Relaxed structures from a DFT study of an O vacancy holding one H in amorphous In-Zn oxide (In:Zn = 1:5)

They can include metastable forms and reference structures, such as a clean host or a free molecule. Learned potentials proposed many of the starting structures, and made any amorphous part.

A periodic cell (HIn12O77Zn60, charge +1), relaxed in HSE06:
150
Lattice="12.3083 0 0 0 12.3083 0 0 0 12.3083" pbc="T T T"
O 10.863 3.108 0.026
O 5.471 7.399 0.148
Zn 6.796 0.362 0.23
O 9.912 5.88 0.264
Zn 7.662 6.567 0.289
O 0.556 0.426 0.415
Zn 6.338 3.422 0.515
Zn 9.296 2.203 0.745
O 2.631 7.904 0.996
Zn 11.224 11.935 1.109
O 3.44 1.332 1.341
O 4.756 4.424 1.292
O 4.53 10.475 1.497
In 0.788 8.955 1.561
In 11.424 5.594 1.739
In 2.269 5.914 1.677
O 11.219 7.896 1.655
Zn 4.483 8.248 1.721
O 7.723 2.925 1.751
O 8.417 9.542 1.801
Zn 6.512 10.232 1.851
Zn 1.676 0.649 2.007
O 10.04 0.89 2.047
O 6.775 12.183 2.123
O 7.437 6.276 2.188
Zn 3.93 2.958 2.309
O 11.947 10.538 2.296
H 1.528 3.416 2.368
Zn 10.197 9.568 2.554
Zn 8.277 4.601 2.651
O 2.212 3.904 2.838
O 10.172 4.213 2.805
Zn 5.594 5.548 2.785
In 4.616 12.269 2.81
O 3.891 6.508 2.951
Zn 7.764 8.002 3.002
O 5.939 8.702 3.01
Zn 8.615 12.275 3.053
Zn 10.908 2.243 3.179
O 0.28 1.187 3.422
Zn 6.823 2.404 3.476
O 1.438 8.504 3.491
O 2.642 12.02 3.478
O 4.911 1.969 3.712
O 12.024 5.792 3.855
Zn 11.758 11.646 3.914
O 6.639 4.364 3.977
O 9.908 11.015 3.994
Zn 2.149 10.27 4.231
Zn 1.221 4.714 4.444
Zn 3 7.428 4.4
Zn 12.306 7.601 4.359
O 7.961 1.156 4.465
O 8.832 8.288 4.55
Zn 10.503 4.739 4.705
Zn 5.385 9.379 4.691
O 5.364 11.364 4.683
O 10.675 2.777 5.042
In 1.502 0.987 5.146
O 3.469 9.156 5.115
O 0.797 11.265 5.261
O 1.387 3.252 5.635
O 2.067 6.143 5.567
Zn 6.952 12.201 5.554
Zn 4.659 2.242 5.674
O 11.584 8.648 5.734
In 9.772 9.835 5.733
Zn 9.083 2.012 5.807
Zn 6.403 4.453 5.905
Zn 8.322 7.078 5.896
O 9.873 5.793 6.157
Zn 4.276 11.859 6.212
O 3.162 1.137 6.295
Zn 11.966 2.717 6.476
O 5.751 8.671 6.495
O 8.091 10.926 6.499
O 7.896 3.369 6.586
Zn 2.775 4.606 6.631
O 5.816 1.005 6.745
O 4.592 3.93 6.715
Zn 0.377 10.053 6.754
O 7.119 5.988 6.864
Zn 10.874 7.287 6.955
Zn 3.825 9.123 7.079
Zn 1.772 7.306 7.223
O 0.59 1.222 7.308
O 11.034 10.976 7.254
O 9.19 8.366 7.389
Zn 7.172 9.512 7.358
Zn 5.644 6.974 7.527
O 9.128 1.221 7.618
O 3.683 7.071 7.674
O 1.859 9.224 7.653
Zn 7.19 1.939 7.825
O 10.907 3.67 7.807
In 8.964 4.686 7.772
Zn 9.327 11.664 7.918
Zn 2.231 2.013 7.975
O 0.081 6.689 7.953
O 4.089 11.016 7.953
Zn 0.042 4.772 8.29
O 1.892 4.07 8.372
Zn 12.101 12.224 8.488
Zn 4.881 0.392 8.669
Zn 4.631 3.57 8.819
Zn 10.244 2.164 8.925
O 6.5 3.482 9.097
O 3.717 1.877 9.233
Zn 2.622 10.422 9.153
O 7.074 9.278 9.255
O 6.669 0.553 9.353
O 8.928 6.035 9.424
Zn 3.75 6.522 9.493
O 5.756 6.752 9.544
In 9.005 8.229 9.476
O 9.201 10.835 9.66
O 0.781 11.033 9.677
O 8.992 3.356 9.804
Zn 7.056 5.237 9.816
Zn 0.094 7.036 9.904
Zn 7.28 11.169 9.902
O 11.304 1.006 10.037
O 12.084 5.076 10.296
Zn 7.284 2.189 10.423
O 3.95 4.75 10.435
O 1.985 6.764 10.412
O 10.982 8.232 10.422
In 1.848 4.546 10.506
O 3.918 9.325 10.551
In 5.889 8.493 10.748
Zn 11.712 10.023 10.739
Zn 9.821 12.303 10.836
In 10.144 4.577 10.982
O 3.285 11.997 11.026
Zn 2.473 8.368 11.43
In 3.602 1.693 11.48
O 1.778 2.755 11.454
O 8.36 8.129 11.538
Zn 1.457 11.57 11.482
Zn 12.269 1.989 11.607
O 8.418 1.059 11.685
O 6.939 4.968 11.744
O 5.695 1.875 11.829
O 6.632 10.67 11.774
Zn 5.009 5.548 11.905
O 1.014 9.64 11.933
Zn 4.386 10.753 11.937
O 10.375 10.806 12.06
Zn 10.287 7.756 12.225
Zn 8.564 10.003 12.213

A periodic cell (HIn12O77Zn60, charge +1), relaxed in r2SCAN:
150
Lattice="12.3083 0 0 0 12.3083 0 0 0 12.3083" pbc="T T T"
O 10.85 3.162 0.048
O 4.745 7.511 0.029
Zn 10.47 7.663 0.022
Zn 6.767 0.379 0.209
O 9.87 5.845 0.22
Zn 7.939 6.41 0.262
H 1.142 6.684 0.288
O 0.552 0.435 0.402
Zn 6.241 3.468 0.511
Zn 9.243 2.23 0.756
O 1.835 7.148 0.794
Zn 11.206 11.98 1.106
O 3.449 1.3 1.342
O 4.625 4.493 1.34
In 11.539 4.923 1.508
O 4.482 10.352 1.499
In 0.686 8.999 1.581
O 7.643 2.965 1.718
In 2.683 5.492 1.794
O 11.107 8.074 1.754
Zn 4.628 8.332 1.816
O 8.426 9.605 1.762
Zn 6.551 10.267 1.801
Zn 1.634 0.714 2.02
O 9.967 0.876 2.018
O 7.445 6.3 2.142
O 6.713 12.207 2.103
O 11.982 10.661 2.317
Zn 3.793 2.862 2.468
Zn 10.202 9.659 2.551
Zn 8.263 4.606 2.69
O 10.088 4.028 2.805
Zn 5.643 5.618 2.808
In 4.598 12.24 2.825
O 4.006 6.749 2.891
O 2.295 3.929 2.99
Zn 7.883 8.015 2.952
O 6.084 8.764 3.043
Zn 8.572 12.25 3.043
Zn 10.851 2.156 3.242
O 0.216 1.145 3.42
O 1.435 8.52 3.437
Zn 6.805 2.403 3.453
O 2.619 12.049 3.483
O 4.929 1.933 3.754
O 12.025 5.668 3.769
O 6.631 4.396 3.973
O 9.876 11.023 4.015
Zn 11.728 11.659 3.973
Zn 12.233 7.496 4.196
Zn 2.103 10.296 4.199
O 7.931 1.145 4.446
Zn 2.919 7.455 4.366
Zn 1.21 4.595 4.464
O 8.8 8.279 4.583
Zn 10.539 4.699 4.66
Zn 5.393 9.367 4.689
O 5.363 11.347 4.702
O 3.457 9.184 5.049
In 1.472 1.021 5.149
O 10.618 2.731 5.091
O 0.789 11.268 5.296
O 2.02 6.163 5.497
O 11.62 8.608 5.634
Zn 6.952 12.19 5.569
Zn 4.649 2.255 5.692
O 1.278 3.148 5.676
In 9.783 9.8 5.748
Zn 9.036 1.963 5.825
Zn 6.396 4.435 5.91
Zn 8.299 7.053 5.897
O 9.856 5.751 6.116
Zn 4.27 11.897 6.208
O 3.151 1.153 6.304
Zn 11.89 2.647 6.528
O 5.641 8.655 6.53
O 8.084 10.906 6.518
O 7.857 3.326 6.598
O 4.624 3.923 6.723
Zn 2.964 4.919 6.742
Zn 0.387 10.005 6.735
O 5.811 0.993 6.756
O 7.106 5.979 6.887
Zn 10.882 7.254 6.863
Zn 3.784 9.248 7.001
Zn 1.756 7.321 7.146
Zn 7.1 9.519 7.33
O 11.041 10.886 7.317
O 0.554 1.19 7.39
O 9.214 8.32 7.394
Zn 5.599 6.952 7.529
O 9.108 1.165 7.643
O 3.633 6.724 7.594
O 1.905 9.193 7.643
In 8.938 4.673 7.754
Zn 7.169 1.909 7.856
Zn 2.205 2.098 7.904
O 10.876 3.663 7.867
O 0.073 6.71 7.914
O 4.06 11.043 7.949
Zn 9.335 11.61 7.963
Zn 0.056 4.779 8.193
O 1.907 4.116 8.318
Zn 12.137 12.161 8.541
Zn 4.829 0.398 8.699
Zn 4.623 3.553 8.818
Zn 10.241 2.11 8.938
O 6.488 3.492 9.116
O 3.679 1.892 9.219
O 7.02 9.285 9.21
Zn 2.661 10.386 9.217
O 6.627 0.552 9.388
O 8.902 6.008 9.451
Zn 3.731 6.472 9.483
In 8.988 8.253 9.486
O 5.708 6.76 9.555
O 9.156 10.765 9.713
O 0.807 10.967 9.737
O 8.963 3.284 9.821
Zn 7.007 5.248 9.815
Zn 0.11 7.067 9.85
Zn 7.224 11.151 9.887
O 11.285 0.963 10.078
O 12.074 5.107 10.232
Zn 7.288 2.192 10.437
O 3.932 4.69 10.45
O 1.992 6.783 10.361
In 1.817 4.53 10.458
O 10.979 8.201 10.517
O 3.925 9.371 10.492
In 5.91 8.484 10.793
Zn 11.814 9.965 10.821
In 10.137 4.603 10.861
Zn 9.813 12.249 10.87
O 3.318 12.013 11.021
O 1.733 2.745 11.434
In 3.583 1.727 11.473
O 8.106 8.1 11.492
Zn 2.708 8.246 11.517
Zn 1.512 11.562 11.535
Zn 12.245 1.977 11.601
O 8.418 1.035 11.698
O 5.687 1.913 11.819
O 6.808 5.055 11.769
O 6.592 10.654 11.796
Zn 4.919 5.606 11.887
Zn 4.399 10.753 11.929
O 1.243 9.599 12.008
O 10.44 10.752 12.065
Zn 8.623 9.924 12.162

A periodic cell (HIn12O77Zn60, charge +1), relaxed in HSE06:
150
Lattice="12.3083 0 0 0 12.3083 0 0 0 12.3083" pbc="T T T"
O 10.845 3.149 0.03
O 4.75 7.518 0.028
Zn 10.49 7.622 0.022
Zn 6.759 0.39 0.214
O 9.855 5.825 0.196
Zn 7.936 6.404 0.253
O 0.558 0.434 0.393
H 1.119 6.635 0.381
Zn 6.234 3.471 0.512
Zn 9.244 2.224 0.755
O 1.847 7.114 0.812
Zn 11.216 11.982 1.101
O 3.446 1.307 1.343
O 4.625 4.516 1.341
In 11.568 4.907 1.484
O 4.48 10.363 1.506
In 0.681 8.99 1.588
O 7.64 2.971 1.714
O 11.112 8.084 1.742
In 2.725 5.52 1.83
Zn 4.643 8.345 1.816
O 8.426 9.611 1.755
Zn 6.553 10.283 1.808
Zn 1.634 0.714 2.018
O 9.975 0.879 2.018
O 7.462 6.308 2.14
O 6.703 12.218 2.106
O 11.99 10.658 2.305
Zn 3.787 2.866 2.462
Zn 10.204 9.673 2.529
Zn 8.279 4.605 2.673
O 10.112 4.042 2.79
Zn 5.672 5.623 2.81
In 4.597 12.252 2.827
O 4.036 6.764 2.912
O 2.311 3.959 2.989
Zn 7.885 8.031 2.954
O 6.091 8.782 3.045
Zn 8.585 12.266 3.051
Zn 10.865 2.169 3.236
O 0.221 1.141 3.425
O 1.442 8.52 3.43
Zn 6.805 2.409 3.452
O 2.627 12.053 3.477
O 4.927 1.941 3.746
O 12.038 5.668 3.818
O 6.65 4.398 3.978
O 9.885 11.017 4.013
Zn 11.738 11.651 3.962
Zn 12.246 7.496 4.202
Zn 2.116 10.3 4.19
Zn 2.933 7.466 4.378
O 7.924 1.145 4.45
Zn 1.228 4.593 4.479
O 8.785 8.285 4.598
Zn 10.552 4.7 4.661
Zn 5.402 9.382 4.697
O 5.358 11.359 4.696
In 1.468 1.011 5.148
O 10.606 2.731 5.083
O 3.466 9.194 5.052
O 0.799 11.266 5.285
O 2.047 6.166 5.507
O 11.604 8.608 5.631
Zn 6.944 12.192 5.572
Zn 4.639 2.254 5.689
O 1.26 3.121 5.663
In 9.777 9.8 5.737
Zn 9.027 1.973 5.826
Zn 6.409 4.445 5.917
Zn 8.308 7.047 5.91
O 9.853 5.751 6.127
Zn 4.266 11.903 6.207
O 3.144 1.153 6.288
Zn 11.879 2.624 6.519
O 5.656 8.668 6.536
O 8.087 10.898 6.503
O 7.865 3.338 6.613
O 4.633 3.922 6.719
Zn 0.377 10.006 6.718
O 5.804 0.996 6.756
Zn 3.002 4.949 6.757
O 7.1 5.986 6.895
Zn 10.872 7.262 6.866
Zn 3.79 9.248 7.001
Zn 1.747 7.322 7.158
Zn 7.133 9.503 7.339
O 11.036 10.887 7.305
O 0.553 1.176 7.385
O 9.206 8.33 7.412
Zn 5.61 6.973 7.546
O 9.098 1.162 7.639
O 3.639 6.752 7.601
O 1.9 9.196 7.63
In 8.956 4.67 7.754
Zn 7.164 1.912 7.854
Zn 2.198 2.107 7.881
O 10.882 3.66 7.855
O 0.063 6.708 7.913
O 4.046 11.045 7.944
Zn 9.33 11.603 7.948
Zn 0.058 4.777 8.187
O 1.913 4.127 8.311
Zn 12.133 12.16 8.55
Zn 4.82 0.403 8.693
Zn 4.619 3.539 8.833
Zn 10.225 2.114 8.927
O 6.482 3.48 9.122
O 3.661 1.887 9.22
O 7.022 9.273 9.221
Zn 2.648 10.372 9.206
O 6.614 0.545 9.385
O 8.899 6.001 9.436
Zn 3.725 6.474 9.483
In 8.973 8.223 9.495
O 5.704 6.758 9.569
O 9.142 10.784 9.71
O 0.796 10.952 9.747
O 8.962 3.3 9.812
Zn 7.012 5.236 9.813
Zn 0.096 7.046 9.85
Zn 7.217 11.147 9.897
O 11.275 0.969 10.067
O 12.073 5.085 10.222
Zn 7.27 2.179 10.435
In 1.817 4.528 10.444
O 3.919 4.703 10.446
O 1.982 6.771 10.357
O 10.965 8.19 10.515
O 3.915 9.358 10.496
In 5.9 8.481 10.786
Zn 11.792 9.956 10.826
In 10.145 4.583 10.861
Zn 9.803 12.256 10.863
O 3.312 12.012 11.046
O 1.745 2.758 11.428
In 3.57 1.715 11.476
O 8.089 8.099 11.483
Zn 2.685 8.228 11.516
Zn 1.51 11.539 11.538
Zn 12.255 1.976 11.591
O 8.405 1.042 11.697
O 5.663 1.918 11.825
O 6.802 5.049 11.765
O 6.578 10.657 11.796
Zn 4.925 5.613 11.876
Zn 4.402 10.742 11.929
O 1.232 9.575 12.024
O 10.429 10.763 12.061
Zn 8.614 9.918 12.154

A periodic cell (HIn12O77Zn60, charge +1), relaxed in r2SCAN:
150
Lattice="12.3083 0 0 0 12.3083 0 0 0 12.3083" pbc="T T T"
O 5.038 7.479 0.111
Zn 6.76 0.413 0.211
O 9.863 5.897 0.185
Zn 7.862 6.454 0.251
O 0.629 0.418 0.397
Zn 6.29 3.484 0.504
O 1.784 7.067 0.725
Zn 9.241 2.209 0.757
Zn 11.297 11.915 1.111
O 4.684 4.568 1.261
O 3.445 1.339 1.366
O 4.547 10.399 1.526
O 11.075 7.88 1.633
In 0.747 8.77 1.599
O 7.645 2.933 1.735
O 8.493 9.564 1.714
In 2.86 5.745 1.761
Zn 4.751 8.41 1.821
Zn 6.658 10.334 1.837
Zn 1.696 0.636 2.043
O 10.113 0.917 2
In 10.951 5.76 1.979
O 7.413 6.347 2.127
O 6.782 12.258 2.107
O 11.975 10.461 2.26
Zn 3.854 2.941 2.402
H 12.222 3.393 2.406
Zn 10.221 9.571 2.549
Zn 8.037 4.593 2.798
Zn 5.635 5.651 2.81
In 4.653 12.232 2.881
Zn 8.736 0.003 3.045
O 2.57 4.206 2.998
O 9.851 4.377 2.991
O 4.156 6.887 2.96
Zn 7.888 8.027 2.974
Zn 11.139 2.235 3.093
O 6.172 8.891 3.083
Zn 6.797 2.327 3.443
O 0.322 0.96 3.483
O 1.563 8.436 3.462
O 2.683 11.957 3.483
O 4.91 1.937 3.708
Zn 0.831 3.94 3.709
O 12.078 5.701 3.739
Zn 11.831 11.502 3.933
O 6.472 4.363 3.991
O 9.943 10.989 3.983
Zn 2.209 10.196 4.21
O 8.016 1.164 4.405
Zn 3.107 7.417 4.503
O 8.944 8.214 4.529
Zn 0.386 7.304 4.611
Zn 5.459 9.432 4.742
Zn 10.527 4.682 4.786
O 5.391 11.394 4.76
O 10.691 2.705 4.979
In 1.563 0.841 5.197
O 3.551 9.17 5.151
O 0.857 11.129 5.295
O 1.299 3.178 5.42
Zn 7.041 12.197 5.508
Zn 4.655 2.273 5.644
O 1.957 6.308 5.588
O 11.688 8.567 5.691
In 9.86 9.781 5.718
Zn 9.086 2.017 5.79
Zn 6.326 4.434 5.945
Zn 8.34 7.051 5.877
O 9.899 5.769 6.196
Zn 2.545 4.518 6.266
O 3.199 1.158 6.364
Zn 11.967 2.633 6.429
Zn 4.466 11.961 6.438
O 7.86 3.351 6.541
O 5.835 8.688 6.503
O 8.179 10.927 6.458
O 5.908 1.073 6.594
O 4.458 3.978 6.639
Zn 0.412 9.956 6.782
O 7.141 5.966 6.863
Zn 10.905 7.275 6.927
Zn 3.874 9.163 7.097
O 0.598 1.166 7.302
Zn 1.839 7.261 7.324
Zn 7.235 9.562 7.348
O 11.079 10.907 7.303
O 9.208 8.35 7.366
Zn 5.72 7.014 7.54
O 9.078 1.198 7.615
O 3.788 7.166 7.651
O 1.879 9.178 7.71
Zn 7.127 1.898 7.82
O 10.892 3.592 7.764
In 8.94 4.64 7.763
O 0.081 6.673 7.945
Zn 9.378 11.651 7.917
Zn 2.219 2.013 7.975
O 4.101 10.983 8.073
O 1.841 4.043 8.222
Zn 12.301 4.759 8.197
Zn 12.156 12.169 8.522
Zn 4.566 3.564 8.684
Zn 10.239 2.11 8.911
O 6.439 3.488 9.047
Zn 4.604 0.223 9.192
O 7.049 9.29 9.236
Zn 2.61 10.216 9.222
O 3.638 1.934 9.301
O 6.509 0.545 9.374
O 8.937 6.015 9.441
Zn 3.803 6.495 9.418
In 8.993 8.229 9.45
O 5.796 6.76 9.595
O 8.943 3.321 9.736
O 9.151 10.848 9.679
Zn 7.051 5.21 9.775
O 0.849 11.014 9.757
Zn 0.086 7.042 9.877
Zn 7.238 11.193 9.855
O 11.326 0.987 10.031
O 12.064 5.08 10.236
O 2.006 6.762 10.202
Zn 7.238 2.192 10.385
In 1.834 4.551 10.362
O 3.95 4.727 10.367
O 11.004 8.267 10.415
O 3.843 9.311 10.623
Zn 9.835 0.003 10.839
In 5.887 8.524 10.788
Zn 11.842 10.004 10.832
In 10.144 4.547 10.904
O 3.446 12.08 11.015
O 1.722 2.857 11.504
Zn 2.523 8.146 11.522
O 8.294 8.125 11.509
Zn 1.598 11.549 11.523
In 3.558 1.829 11.556
O 8.389 1.055 11.654
Zn 12.257 1.998 11.65
O 6.901 5.008 11.725
O 5.677 1.945 11.822
Zn 5.003 5.614 11.784
O 6.618 10.651 11.782
O 1.199 9.604 12.04
Zn 4.384 10.733 11.98
O 10.445 10.804 12.033
Zn 8.609 10.032 12.124
Zn 10.282 7.799 12.16
O 10.772 3.076 12.262

A periodic cell (HIn12O77Zn60, charge +1), relaxed in HSE06:
150
Lattice="12.3083 0 0 0 12.3083 0 0 0 12.3083" pbc="T T T"
O 5.063 7.491 0.103
Zn 6.755 0.429 0.226
O 9.887 5.872 0.188
Zn 7.876 6.444 0.251
O 0.63 0.414 0.396
Zn 6.283 3.489 0.502
O 1.804 7.082 0.744
Zn 9.242 2.195 0.762
Zn 11.301 11.904 1.107
O 4.682 4.582 1.25
O 3.443 1.339 1.357
O 4.541 10.404 1.531
O 11.084 7.869 1.63
In 0.741 8.765 1.6
O 7.64 2.935 1.732
In 2.873 5.749 1.749
O 8.491 9.583 1.732
Zn 4.755 8.41 1.819
Zn 6.647 10.341 1.841
Zn 1.7 0.638 2.041
O 10.116 0.907 2.006
In 10.939 5.769 1.997
O 7.408 6.359 2.124
O 6.763 12.263 2.114
O 11.97 10.449 2.257
Zn 3.847 2.938 2.392
H 12.18 3.412 2.409
Zn 10.221 9.564 2.56
Zn 8.012 4.596 2.79
Zn 5.635 5.654 2.801
O 2.536 4.196 2.929
In 4.651 12.234 2.886
O 9.82 4.443 3.018
O 4.15 6.882 2.953
Zn 7.875 8.04 2.981
Zn 11.152 2.212 3.104
O 6.162 8.898 3.089
Zn 8.754 12.307 3.066
Zn 6.794 2.315 3.434
O 0.335 0.952 3.495
O 1.56 8.446 3.454
O 2.691 11.96 3.478
O 4.904 1.936 3.697
Zn 0.832 3.96 3.717
O 12.076 5.708 3.736
Zn 11.846 11.486 3.931
O 6.456 4.359 3.989
O 9.958 10.979 4
Zn 2.226 10.198 4.205
O 8.014 1.16 4.408
Zn 3.107 7.425 4.493
O 8.929 8.222 4.542
Zn 0.393 7.311 4.604
Zn 10.523 4.691 4.795
Zn 5.469 9.443 4.757
O 5.39 11.401 4.758
O 10.692 2.714 4.973
O 3.56 9.169 5.147
In 1.564 0.829 5.199
O 0.874 11.126 5.289
O 1.309 3.179 5.417
Zn 7.038 12.198 5.516
Zn 4.651 2.269 5.637
O 1.963 6.314 5.582
O 11.674 8.562 5.688
In 9.853 9.776 5.724
Zn 9.083 2.032 5.784
Zn 6.335 4.447 5.944
Zn 8.352 7.051 5.9
O 9.9 5.773 6.216
O 3.194 1.156 6.348
Zn 2.552 4.521 6.269
Zn 11.975 2.628 6.417
Zn 4.465 11.969 6.436
O 7.872 3.37 6.546
O 5.84 8.707 6.524
O 8.177 10.915 6.454
O 5.907 1.078 6.594
O 4.463 3.971 6.637
Zn 0.404 9.953 6.765
O 7.132 5.974 6.869
Zn 10.905 7.282 6.938
Zn 3.87 9.161 7.093
O 0.604 1.158 7.287
Zn 1.836 7.267 7.316
O 11.078 10.911 7.29
O 9.21 8.357 7.39
Zn 7.255 9.552 7.375
Zn 5.718 7.027 7.547
O 9.076 1.203 7.604
O 10.901 3.595 7.747
O 3.784 7.166 7.651
O 1.875 9.181 7.701
Zn 7.132 1.904 7.813
In 8.956 4.637 7.767
O 0.083 6.668 7.945
Zn 9.376 11.653 7.9
Zn 2.223 2.015 7.959
O 4.092 10.99 8.068
O 1.841 4.041 8.224
Zn 12.304 4.756 8.205
Zn 12.153 12.172 8.521
Zn 4.575 3.553 8.691
Zn 10.234 2.119 8.894
O 6.448 3.477 9.051
Zn 4.604 0.225 9.193
Zn 2.601 10.228 9.207
O 3.631 1.929 9.303
O 7.07 9.273 9.268
O 6.505 0.535 9.375
O 8.934 6.012 9.43
Zn 3.792 6.497 9.412
In 8.991 8.196 9.465
O 5.788 6.759 9.604
O 8.959 3.343 9.732
O 9.148 10.882 9.669
Zn 7.057 5.205 9.774
O 0.84 11.011 9.758
Zn 0.086 7.021 9.873
Zn 7.246 11.193 9.884
O 11.32 0.995 10.016
O 12.072 5.059 10.239
O 2.002 6.746 10.219
Zn 7.221 2.177 10.386
In 1.846 4.54 10.35
O 3.949 4.736 10.357
O 11.008 8.254 10.406
O 3.837 9.308 10.623
Zn 9.833 0.013 10.835
In 5.864 8.525 10.773
Zn 11.828 9.998 10.827
In 10.164 4.525 10.917
O 3.44 12.076 11.025
O 1.737 2.856 11.487
O 8.339 8.116 11.524
Zn 2.501 8.151 11.519
Zn 1.591 11.539 11.521
In 3.552 1.814 11.556
Zn 12.269 1.995 11.644
O 8.378 1.061 11.656
O 6.907 5.005 11.723
O 5.66 1.949 11.827
Zn 5.019 5.624 11.77
O 6.611 10.643 11.79
O 1.181 9.599 12.048
Zn 4.389 10.729 11.981
O 10.436 10.81 12.026
Zn 8.608 10.019 12.138
Zn 10.299 7.772 12.152
O 10.773 3.055 12.258
